Relaxed structures from a DFT study of these cases, among others:
- the reaction AlBr2* + F* + HBr(g) → AlBr3* + HF(g) at a top Al atom (originally bonded to 2 O and 2 F) on amorphous Al2O3 with 7.2 F per nm²
- the reaction AlBr3* → Al vacancy + AlBr3(g) at a top Al atom (originally bonded to 2 O and 2 F) on amorphous Al2O3 with 7.2 F per nm²
- the reaction Al* + 3 F* → Al vacancy + AlF3(g) at a top Al atom (originally bonded to 2 O and 2 F) on amorphous Al2O3 with 7.2 F per nm²
- the reaction Al* + 3 F* + 3 HBr(g) → Al vacancy + AlBr3(g) + 3 HF(g) at a top Al atom (originally bonded to 2 O and 2 F) on amorphous Al2O3 with 7.2 F per nm²
- gaseous AlBr3
- the reaction AlBr2* + F* + SiBr4(g) → AlBr3* + SiFBr3(g) at a top Al atom (originally bonded to 2 O and 2 F) on amorphous Al2O3 with 7.2 F per nm²
- the reaction Al* + 3 F* + 3 SiBr4(g) → Al vacancy + AlBr3(g) + 3 SiFBr3(g) at a top Al atom (originally bonded to 2 O and 2 F) on amorphous Al2O3 with 7.2 F per nm²
- a top Al atom (originally bonded to 2 O and 2 F) carrying 2 Br (the surface has 2 F fewer) on amorphous Al2O3 with 7.2 F per nm²

They can include metastable forms and reference structures, such as a clean host or a free molecule. Learned potentials proposed many of the starting structures, and made any amorphous part.

A slab (Al36Br3F5H6O53), relaxed in r2SCAN+rVV10 with the first 52 atoms held:
103
Lattice="10.3634 0 0 -0.0736 10.699 0 0 0 30" pbc="T T F"
H 0.559 4.656 6
H 9.607 0.713 6.199
H 5.632 10.403 6.731
O 0.467 5.129 6.829
O 9.748 10.666 6.761
H 9.216 6.821 7.071
O 5.081 10.394 7.52
H 5.85 3.325 7.611
H 1.074 0.032 7.696
O 8.667 6.339 7.703
O 9.895 2.857 7.856
O 7.309 9.059 7.923
O 7.394 1.112 8.008
O 5.21 2.731 8.013
O 2.407 3.369 8.13
Al 9.449 4.684 8.081
Al 1.776 5.05 8.104
O 2.843 6.349 8.106
Al 8.641 10.293 8.097
O 1.708 0.529 8.281
Al 1.059 2.227 8.485
Al 5.694 1.061 8.626
O 7.882 4.029 8.639
O 9.609 8.793 8.656
Al 8.473 2.212 8.85
Al 5.698 9.097 8.78
Al 8.071 7.672 8.858
O 3.776 9.044 9.201
Al 3.864 3.176 9.336
O 0.419 4.942 9.326
O 9.387 0.712 9.424
Al 3.141 7.388 9.432
O 4.031 1.361 9.509
O 6.329 7.542 9.528
Al 2.936 10.63 9.5
O 5.972 10.427 9.972
Al 6.879 4.149 10.114
O 0.801 2.328 10.245
O 5.134 4.168 10.174
Al 10.305 8.272 10.16
O 1.593 7.613 10.329
O 9.011 7.104 10.36
O 7.605 2.534 10.503
O 2.728 4.054 10.619
Al 0.226 0.58 10.739
O 4.096 6.629 10.674
Al 0.954 4.024 10.781
O 1.936 10.629 10.955
O 7.274 5.504 11.122
Al 5.875 6.843 11.183
O 9.971 9.604 11.252
Al 4.009 4.947 11.604
Al 5.875 9.993 11.625
Al 8.881 5.93 11.709
O 10.056 4.54 11.929
Al 1.96 7.325 12.035
Al 8.058 1.772 12.109
O 9.773 1.257 12.222
O 6.396 8.368 12.184
O 2.394 5.735 12.415
O 6.908 0.487 12.493
O 5.283 5.868 12.572
O 4.409 10.544 12.555
O 0.315 7.532 12.684
Al 2.584 10.392 12.686
Al 10.029 9.197 12.913
O 2.812 8.538 12.988
O 3.766 3.983 13.203
O 2.4 1.389 13.463
O 8.756 5.953 13.51
O 0.915 10.216 13.524
O 7.82 2.667 13.606
Al 0.531 1.236 13.684
Al 5.653 0.346 13.85
Al 9.915 4.455 13.82
Al 7.065 8.497 13.991
O 8.837 8.586 13.994
Al 3.502 2.553 14.095
Al 2.499 5.114 14.082
O 0.194 2.86 14.239
Al 5.264 5.964 14.282
Al 10.068 7.036 14.375
O 5.112 1.907 14.484
O 0.811 5.535 14.469
Al 2.852 8.068 14.705
O 6.224 9.779 14.725
Al 6.535 2.961 14.776
O 3.586 6.43 14.801
O 6.597 7.009 14.81
F 9.577 0.816 14.966
O 6.156 4.622 14.989
F 1.15 7.938 15.184
Al 9.071 2.509 15.314
F 2.704 3.615 15.286
O 8.855 4.281 15.3
Al 7.744 5.658 15.298
F 3.436 9.39 15.504
F 9.09 6.791 15.856
O 7.418 2.287 16.149
Br 10.002 2.473 17.718
Al 7.655 2.845 17.803
Br 7.25 5.183 17.892
Br 6.55 1.796 19.438

A slab (Al36Br3F5H6O53), relaxed in r2SCAN+rVV10 with the first 52 atoms held:
103
Lattice="10.3634 0 0 -0.0736 10.699 0 0 0 30" pbc="T T F"
H 0.559 4.656 6
H 9.607 0.713 6.199
H 5.632 10.403 6.731
O 0.467 5.129 6.829
O 9.748 10.666 6.761
H 9.216 6.821 7.071
O 5.081 10.394 7.52
H 5.85 3.325 7.611
H 1.074 0.032 7.696
O 8.667 6.339 7.703
O 9.895 2.857 7.856
O 7.309 9.059 7.923
O 7.394 1.112 8.008
O 5.21 2.731 8.013
O 2.407 3.369 8.13
Al 9.449 4.684 8.081
Al 1.776 5.05 8.104
O 2.843 6.349 8.106
Al 8.641 10.293 8.097
O 1.708 0.529 8.281
Al 1.059 2.227 8.485
Al 5.694 1.061 8.626
O 7.882 4.029 8.639
O 9.609 8.793 8.656
Al 8.473 2.212 8.85
Al 5.698 9.097 8.78
Al 8.071 7.672 8.858
O 3.776 9.044 9.201
Al 3.864 3.176 9.336
O 0.419 4.942 9.326
O 9.387 0.712 9.424
Al 3.141 7.388 9.432
O 4.031 1.361 9.509
O 6.329 7.542 9.528
Al 2.936 10.63 9.5
O 5.972 10.427 9.972
Al 6.879 4.149 10.114
O 0.801 2.328 10.245
O 5.134 4.168 10.174
Al 10.305 8.272 10.16
O 1.593 7.613 10.329
O 9.011 7.104 10.36
O 7.605 2.534 10.503
O 2.728 4.054 10.619
Al 0.226 0.58 10.739
O 4.096 6.629 10.674
Al 0.954 4.024 10.781
O 1.936 10.629 10.955
O 7.274 5.504 11.122
Al 5.875 6.843 11.183
O 9.971 9.604 11.252
Al 4.009 4.947 11.604
Al 5.937 10.036 11.625
Al 8.884 5.907 11.69
O 10.012 4.502 11.887
Al 1.939 7.304 12.028
Al 8.148 1.853 12.067
O 6.399 8.42 12.234
O 9.829 1.243 12.283
O 2.336 5.712 12.405
O 6.998 0.544 12.488
O 5.276 5.876 12.579
O 4.482 10.54 12.6
O 0.271 7.473 12.669
Al 2.616 10.382 12.702
Al 10.04 9.166 12.919
O 2.817 8.508 12.972
O 7.914 3.133 13.21
O 3.724 3.987 13.193
O 8.653 5.88 13.508
O 0.956 10.169 13.497
O 2.498 1.35 13.573
Al 9.603 4.193 13.738
Al 5.733 0.507 13.779
Al 0.608 1.188 13.815
Al 7.062 8.515 14.002
O 8.82 8.552 13.984
Al 3.628 2.57 14.148
Al 2.367 5.018 14.058
O 5.336 2.087 14.35
O 0.112 2.788 14.348
Al 5.176 5.9 14.294
Al 10.057 6.887 14.345
O 0.632 5.339 14.397
Al 6.958 3.072 14.733
Al 2.828 7.982 14.682
O 3.491 6.332 14.788
O 6.496 7.053 14.791
O 6.423 10.001 14.803
O 6.159 4.639 15.053
Al 7.69 5.671 15.119
F 1.126 7.808 15.144
F 10.124 0.713 15.343
F 2.703 3.583 15.287
O 8.561 4.088 15.378
F 3.586 9.208 15.475
O 7.721 1.705 15.649
Al 9.426 2.419 15.832
F 9.015 6.658 15.828
Al 7.037 0.189 16.337
Br 5.112 0.828 17.401
Br 8.339 9.528 17.48
Br 10.25 2.68 17.912
